Relaxed structures: P-3m1 Mg3Sb2(0001) on R-3 YI3(0001)

3 cells of Mg3Sb2(0001) on 1 of YI3(0001), with [1-100] along [1-210]; the film is strained by −4.9% and −4.9% in the plane and +3.1% along its normal. The learned potential PET-MAD placed the film on the substrate, for up to three pairs of terminations. DFT then relaxed up to 6 Å on each side of the interface, with the rest of the substrate held and the rest of the film rigid, and the same atoms of each slab alone.

The interface (18 I, 36 Mg, 24 Sb and 6 Y atoms), relaxed in r2SCAN+rVV10:
84
Lattice="7.5077 0 0 -3.7538 6.5019 0 0 0 61.44" pbc="T T F"
I -1.175 2.163 6.748
I 2.461 4.402 6.751
I -1.295 6.431 6.753
Y -0.007 4.33 8.504
Y 3.748 6.497 8.51
I 1.173 2.166 10.258
I -2.468 4.397 10.26
I 1.287 6.433 10.261
I 2.575 0.005 13.711
I 6.215 2.228 13.711
I 2.471 4.269 13.711
Y 3.754 2.167 15.474
Y 0 4.335 15.457
I 1.283 2.233 17.22
I -2.461 4.274 17.22
I 1.178 6.496 17.22
I 2.469 0.008 20.592
I 6.232 2.107 20.595
I 2.533 4.312 20.593
Y 3.745 2.14 22.295
Y 3.744 6.476 22.303
I 1.234 2.159 24.061
I 5.017 4.304 24.059
I 1.228 6.456 24.058
Mg 1.242 2.076 27.085
Mg 4.97 4.258 27.085
Mg 1.241 6.438 27.086
Sb 6.245 2.101 28.113
Sb 2.474 4.258 28.116
Sb -1.263 6.416 28.115
Mg 3.742 2.096 29.771
Mg -0.013 4.263 29.78
Mg 3.742 6.432 29.773
Sb 1.242 2.101 31.496
Sb 4.994 4.269 31.496
Sb 1.241 6.437 31.495
Mg 6.246 2.101 32.591
Mg 2.492 4.268 32.591
Mg -1.262 6.436 32.591
Mg 1.239 2.101 34.453
Mg 4.992 4.269 34.453
Mg 1.239 6.436 34.453
Sb 6.245 2.101 35.553
Sb 2.492 4.268 35.553
Sb -1.262 6.435 35.553
Mg 3.743 2.102 37.235
Mg -0.011 4.269 37.235
Mg 3.743 6.437 37.235
Sb 1.24 2.101 38.912
Sb 4.994 4.268 38.912
Sb 1.24 6.436 38.912
Mg 6.246 2.101 40.014
Mg 2.492 4.268 40.014
Mg -1.262 6.436 40.014
Mg 1.239 2.101 41.876
Mg 4.992 4.269 41.876
Mg 1.239 6.436 41.876
Sb 6.245 2.101 42.976
Sb 2.492 4.268 42.976
Sb -1.262 6.435 42.976
Mg 3.743 2.102 44.658
Mg -0.011 4.269 44.658
Mg 3.743 6.437 44.658
Sb 1.24 2.101 46.335
Sb 4.994 4.268 46.335
Sb 1.24 6.436 46.335
Mg 6.246 2.101 47.437
Mg 2.492 4.268 47.437
Mg -1.262 6.436 47.437
Mg 1.239 2.101 49.299
Mg 4.992 4.269 49.299
Mg 1.239 6.436 49.299
Sb 6.245 2.102 50.398
Sb 2.491 4.269 50.398
Sb -1.262 6.436 50.398
Mg 3.747 2.108 52.051
Mg -0.007 4.275 52.051
Mg 3.747 6.442 52.051
Sb 1.242 2.102 53.782
Sb 4.996 4.27 53.782
Sb 1.242 6.437 53.782
Mg 6.248 2.101 54.737
Mg 2.494 4.269 54.737
Mg -1.26 6.436 54.737

The strained slab of P-3m1 Mg3Sb2(0001) alone (36 Mg and 24 Sb atoms), relaxed in r2SCAN+rVV10:
60
Lattice="7.5077 0 0 -3.7538 6.5019 0 0 0 40.96" pbc="T T F"
Mg 1.233 2.092 6.726
Mg 4.985 4.257 6.723
Mg 1.234 6.424 6.725
Sb 6.237 2.091 7.641
Sb 2.484 4.258 7.646
Sb -1.27 6.425 7.638
Mg 3.737 2.086 9.358
Mg -0.019 4.256 9.359
Mg 3.738 6.423 9.358
Sb 1.232 2.086 11.025
Sb 4.986 4.253 11.026
Sb 1.232 6.421 11.025
Mg 6.237 2.086 12.124
Mg 2.483 4.253 12.124
Mg -1.271 6.42 12.124
Mg 1.229 2.086 13.986
Mg 4.983 4.253 13.986
Mg 1.229 6.421 13.986
Sb 6.236 2.086 15.086
Sb 2.482 4.253 15.086
Sb -1.272 6.42 15.086
Mg 3.734 2.087 16.768
Mg -0.02 4.254 16.768
Mg 3.734 6.421 16.768
Sb 1.231 2.086 18.445
Sb 4.985 4.253 18.445
Sb 1.231 6.42 18.445
Mg 6.237 2.086 19.547
Mg 2.483 4.253 19.547
Mg -1.271 6.42 19.547
Mg 1.229 2.086 21.409
Mg 4.983 4.253 21.409
Mg 1.229 6.421 21.409
Sb 6.236 2.086 22.51
Sb 2.482 4.253 22.51
Sb -1.272 6.42 22.51
Mg 3.734 2.087 24.191
Mg -0.02 4.254 24.191
Mg 3.734 6.421 24.191
Sb 1.231 2.086 25.869
Sb 4.985 4.253 25.869
Sb 1.231 6.42 25.869
Mg 6.237 2.086 26.971
Mg 2.483 4.253 26.971
Mg -1.271 6.42 26.971
Mg 1.229 2.086 28.833
Mg 4.983 4.253 28.833
Mg 1.229 6.421 28.833
Sb 6.236 2.087 29.931
Sb 2.482 4.254 29.931
Sb -1.272 6.421 29.931
Mg 3.738 2.092 31.584
Mg -0.016 4.26 31.584
Mg 3.738 6.427 31.584
Sb 1.233 2.087 33.315
Sb 4.987 4.255 33.315
Sb 1.233 6.422 33.315
Mg 6.239 2.086 34.27
Mg 2.485 4.254 34.27
Mg -1.269 6.421 34.27
